Relaxed structures: Au(001) on SrSnO3(001) (orthorhombic perovskite structure)

The metal film is strained to fit the substrate, and the learned potential PET-MAD placed it. DFT then relaxed the substrate's upper half and the film's two nearest planes, with the rest of the film rigid.

The interface (64 Au, 72 O, 24 Sn and 24 Sr atoms), relaxed in r2SCAN+rVV10:
184
Lattice="5.7132 0 0 0 24.1987 0 0 0 29.7651" pbc="T T F"
O 4.584 0.073 5.5
O 4.584 3.951 5.5
O 4.584 8.139 5.5
O 4.584 12.017 5.5
O 4.584 16.206 5.5
O 4.584 20.084 5.5
O 2.585 6.045 6.089
O 2.585 14.111 6.089
O 2.585 22.177 6.089
Sr 5.703 6.045 6.175
Sr 5.703 14.112 6.175
Sr 5.703 22.178 6.175
Sr 0.027 2.012 6.402
Sr 0.027 10.078 6.402
Sr 0.027 18.145 6.402
Sn 2.982 4.079 6.592
Sn 2.982 8.012 6.592
Sn 2.982 12.145 6.592
Sn 2.982 16.078 6.592
Sn 2.982 20.211 6.592
Sn 2.982 24.145 6.592
O 2.601 2.013 6.692
O 2.601 10.079 6.692
O 2.601 18.145 6.692
O 1.198 4.247 7.628
O 1.197 7.845 7.628
O 1.198 12.313 7.628
O 1.197 15.911 7.628
O 1.198 20.38 7.628
O 1.197 23.977 7.628
O 3.991 4.28 8.316
O 3.99 7.815 8.317
O 3.991 12.346 8.316
O 3.99 15.881 8.317
O 3.991 20.412 8.316
O 3.99 23.948 8.317
O 5.606 2.014 8.949
O 5.606 10.08 8.949
O 5.606 18.147 8.949
Sn 0.018 0.004 9.339
Sn 0.018 4.025 9.338
Sn 0.018 8.07 9.339
Sn 0.018 12.091 9.338
Sn 0.018 16.136 9.339
Sn 0.018 20.157 9.338
Sr 2.989 2.015 9.396
Sr 2.68 6.046 9.419
Sr 2.989 10.081 9.396
Sr 2.68 14.113 9.419
Sr 2.989 18.147 9.396
Sr 2.68 22.179 9.419
O 0.127 6.048 9.71
O 0.127 14.114 9.71
O 0.127 22.18 9.71
O 1.616 0.286 10.606
O 1.616 3.747 10.606
O 1.616 8.352 10.606
O 1.616 11.813 10.606
O 1.616 16.419 10.606
O 1.616 19.88 10.606
O 4.506 0.268 11.011
O 4.496 3.77 11.005
O 4.513 8.341 11.016
O 4.513 11.82 11.015
O 4.496 16.39 11.006
O 4.505 19.893 11.011
O 2.986 6.059 11.916
O 2.986 14.102 11.916
O 2.994 22.18 11.898
Sn 2.879 0.004 12.235
Sr 0.136 2.022 12.216
Sn 2.866 4.021 12.237
Sr 5.58 6.035 12.233
Sn 2.884 8.077 12.223
Sr 0.138 10.08 12.227
Sn 2.884 12.084 12.224
Sr 5.58 14.126 12.233
Sn 2.866 16.14 12.237
Sr 0.136 18.138 12.217
Sn 2.879 20.157 12.235
Sr 5.585 22.179 12.23
O 2.75 2.009 12.577
O 2.742 10.081 12.562
O 2.75 18.152 12.577
O 1.204 4.332 13.395
O 1.244 7.799 13.423
O 1.245 12.363 13.425
O 1.205 15.827 13.396
O 1.256 20.495 13.449
O 1.256 23.864 13.449
O 4.122 4.207 13.863
O 4.114 7.943 13.908
O 4.115 12.217 13.908
O 4.123 15.952 13.862
O 4.137 20.343 13.887
O 4.137 24.017 13.887
O 0.004 2 14.722
O 0.003 18.16 14.719
O 5.635 10.08 14.834
Sr 3.006 2 15.046
Sr 2.845 6.043 15.026
Sr 2.984 10.08 15.024
Sr 2.845 14.117 15.025
Sr 3.007 18.161 15.045
Sr 2.828 22.18 15.005
Sn 0.072 4.028 15.13
Sn 0.108 8.051 15.1
Sn 0.109 12.108 15.101
Sn 0.071 16.132 15.132
Sn 0.097 20.166 15.136
Sn 0.097 24.193 15.135
O 5.509 6.079 15.429
O 5.509 14.08 15.432
O 5.49 22.18 15.524
O 1.915 3.974 15.954
O 1.917 16.187 15.953
O 1.858 0.032 16.143
O 1.86 20.129 16.139
O 1.809 8.195 16.183
O 1.808 11.964 16.188
Au 4.734 0.856 17.748
Au 4.766 3.728 17.694
Au 4.772 16.439 17.69
Au 4.739 19.311 17.745
Au 4.752 7.193 17.904
Au 4.753 12.981 17.907
Au 1.911 6.964 18.044
Au 4.699 10.086 17.962
Au 1.912 13.209 18.044
Au 4.714 22.184 17.983
Au 1.871 1.102 18.053
Au 1.944 4.052 18.065
Au 1.831 10.086 18.068
Au 1.95 16.121 18.063
Au 1.878 19.071 18.053
Au 1.861 22.185 18.12
Au 0.418 5.515 19.924
Au 3.349 5.534 19.941
Au 3.35 14.639 19.942
Au 0.419 14.659 19.923
Au 0.442 2.523 19.968
Au 3.344 2.513 19.971
Au 0.445 8.558 19.991
Au 3.307 8.567 19.979
Au 0.445 11.615 19.991
Au 3.308 11.606 19.979
Au 0.442 17.649 19.966
Au 3.345 17.659 19.97
Au 0.431 20.643 19.986
Au 3.32 20.652 19.973
Au 0.43 23.726 19.987
Au 3.318 23.718 19.973
Au 1.876 1.012 21.961
Au 4.733 1.012 21.961
Au 1.876 4.036 21.961
Au 4.733 4.036 21.961
Au 1.876 7.061 21.961
Au 4.733 7.061 21.961
Au 1.876 10.086 21.961
Au 4.733 10.086 21.961
Au 1.876 13.111 21.961
Au 4.733 13.111 21.961
Au 1.876 16.136 21.961
Au 4.733 16.136 21.961
Au 1.876 19.161 21.961
Au 4.733 19.161 21.961
Au 1.876 22.186 21.961
Au 4.733 22.186 21.961
Au 0.448 2.524 24.011
Au 3.304 2.524 24.011
Au 0.448 5.549 24.011
Au 3.304 5.549 24.011
Au 0.448 8.574 24.011
Au 3.304 8.574 24.011
Au 0.448 11.599 24.011
Au 3.304 11.599 24.011
Au 0.448 14.623 24.011
Au 3.304 14.623 24.011
Au 0.448 17.648 24.011
Au 3.304 17.648 24.011
Au 0.448 20.673 24.011
Au 3.304 20.673 24.011
Au 0.448 23.698 24.011
Au 3.304 23.698 24.011

The substrate's slab alone (72 O, 24 Sn and 24 Sr atoms), relaxed in r2SCAN+rVV10:
120
Lattice="5.7132 0 0 0 24.1987 0 0 0 29.7651" pbc="T T F"
O 4.584 0.073 5.5
O 4.584 3.951 5.5
O 4.584 8.139 5.5
O 4.584 12.017 5.5
O 4.584 16.206 5.5
O 4.584 20.084 5.5
O 2.585 6.045 6.089
O 2.585 14.111 6.089
O 2.585 22.177 6.089
Sr 5.703 6.045 6.175
Sr 5.703 14.112 6.175
Sr 5.703 22.178 6.175
Sr 0.027 2.012 6.402
Sr 0.027 10.078 6.402
Sr 0.027 18.145 6.402
Sn 2.982 4.079 6.592
Sn 2.982 8.012 6.593
Sn 2.982 12.145 6.592
Sn 2.982 16.078 6.593
Sn 2.982 20.211 6.592
Sn 2.982 24.145 6.593
O 2.601 2.013 6.692
O 2.601 10.079 6.692
O 2.601 18.145 6.692
O 1.198 4.247 7.628
O 1.197 7.845 7.628
O 1.198 12.313 7.628
O 1.197 15.911 7.628
O 1.198 20.38 7.628
O 1.197 23.977 7.628
O 3.991 4.28 8.316
O 3.99 7.815 8.317
O 3.991 12.346 8.316
O 3.99 15.881 8.317
O 3.991 20.412 8.316
O 3.99 23.948 8.317
O 5.606 2.014 8.949
O 5.606 10.08 8.949
O 5.606 18.147 8.949
Sn 0.018 0.004 9.339
Sn 0.018 4.025 9.338
Sn 0.018 8.07 9.339
Sn 0.018 12.091 9.338
Sn 0.018 16.136 9.339
Sn 0.018 20.157 9.338
Sr 2.989 2.015 9.396
Sr 2.68 6.046 9.419
Sr 2.989 10.081 9.396
Sr 2.68 14.113 9.419
Sr 2.989 18.147 9.396
Sr 2.68 22.179 9.419
O 0.127 6.048 9.71
O 0.127 14.114 9.71
O 0.127 22.18 9.71
O 1.616 0.286 10.606
O 1.616 3.747 10.606
O 1.616 8.352 10.606
O 1.616 11.813 10.606
O 1.616 16.419 10.606
O 1.616 19.88 10.606
O 4.492 0.27 11.027
O 4.491 3.758 11.027
O 4.492 8.336 11.027
O 4.491 11.824 11.027
O 4.492 16.403 11.027
O 4.491 19.891 11.027
O 2.975 6.048 11.883
O 2.975 14.114 11.883
O 2.975 22.181 11.883
Sr 0.136 2.015 12.21
Sr 5.533 6.048 12.174
Sr 0.136 10.081 12.21
Sr 5.533 14.114 12.174
Sr 0.136 18.147 12.21
Sr 5.533 22.18 12.174
Sn 2.871 0.002 12.265
Sn 2.872 4.027 12.266
Sn 2.871 8.069 12.265
Sn 2.872 12.094 12.266
Sn 2.871 16.135 12.265
Sn 2.872 20.16 12.266
O 2.743 2.015 12.651
O 2.743 10.081 12.651
O 2.743 18.148 12.651
O 1.129 4.28 13.284
O 1.129 7.816 13.284
O 1.129 12.347 13.284
O 1.129 15.882 13.284
O 1.129 20.413 13.284
O 1.129 23.948 13.284
O 4.045 4.253 13.982
O 4.044 7.844 13.982
O 4.045 12.319 13.982
O 4.044 15.91 13.982
O 4.045 20.385 13.982
O 4.044 23.976 13.982
O 5.452 2.015 14.905
O 5.452 10.081 14.905
O 5.452 18.148 14.905
Sn 0.119 4.082 15.008
Sn 0.119 8.014 15.007
Sn 0.119 12.149 15.008
Sn 0.119 16.08 15.007
Sn 0.119 20.215 15.008
Sn 0.119 24.146 15.007
Sr 2.88 2.015 15.199
Sr 2.88 10.081 15.199
Sr 2.88 18.148 15.199
Sr 2.842 6.048 15.44
Sr 2.842 14.114 15.44
Sr 2.842 22.181 15.44
O 5.44 6.048 15.517
O 5.44 14.114 15.517
O 5.44 22.181 15.517
O 1.72 0.078 16.102
O 1.72 3.952 16.102
O 1.72 8.144 16.102
O 1.72 12.018 16.102
O 1.72 16.21 16.102
O 1.72 20.085 16.102

The strained film alone (64 Au atoms), relaxed in r2SCAN+rVV10:
64
Lattice="5.7132 0 0 0 24.1987 0 0 0 29.7651" pbc="T T F"
Au 2.031 1.008 18.503
Au 4.888 1.008 18.503
Au 2.031 4.033 18.503
Au 4.888 4.033 18.503
Au 2.031 7.058 18.503
Au 4.888 7.058 18.503
Au 2.031 10.083 18.503
Au 4.888 10.083 18.503
Au 2.031 13.108 18.502
Au 4.888 13.108 18.502
Au 2.031 16.133 18.503
Au 4.888 16.133 18.503
Au 2.031 19.157 18.503
Au 4.888 19.157 18.503
Au 2.031 22.182 18.502
Au 4.888 22.182 18.503
Au 0.605 2.524 20.479
Au 3.461 2.524 20.479
Au 0.605 5.548 20.479
Au 3.461 5.548 20.479
Au 0.605 8.573 20.479
Au 3.461 8.573 20.479
Au 0.605 11.598 20.479
Au 3.461 11.598 20.479
Au 0.605 14.623 20.479
Au 3.461 14.623 20.479
Au 0.605 17.648 20.479
Au 3.461 17.648 20.479
Au 0.605 20.673 20.479
Au 3.461 20.673 20.479
Au 0.605 23.697 20.479
Au 3.461 23.697 20.479
Au 2.037 1.016 22.467
Au 4.894 1.016 22.467
Au 2.037 4.041 22.467
Au 4.894 4.041 22.467
Au 2.037 7.066 22.467
Au 4.894 7.066 22.467
Au 2.037 10.091 22.467
Au 4.894 10.091 22.467
Au 2.037 13.116 22.467
Au 4.894 13.116 22.467
Au 2.037 16.14 22.467
Au 4.894 16.14 22.467
Au 2.037 19.165 22.467
Au 4.894 19.165 22.467
Au 2.037 22.19 22.467
Au 4.894 22.19 22.467
Au 0.609 2.529 24.517
Au 3.466 2.529 24.517
Au 0.609 5.553 24.517
Au 3.466 5.553 24.517
Au 0.609 8.578 24.517
Au 3.466 8.578 24.517
Au 0.609 11.603 24.517
Au 3.466 11.603 24.517
Au 0.609 14.628 24.517
Au 3.466 14.628 24.517
Au 0.609 17.653 24.517
Au 3.466 17.653 24.517
Au 0.609 20.678 24.517
Au 3.466 20.678 24.517
Au 0.609 23.703 24.517
Au 3.466 23.703 24.517
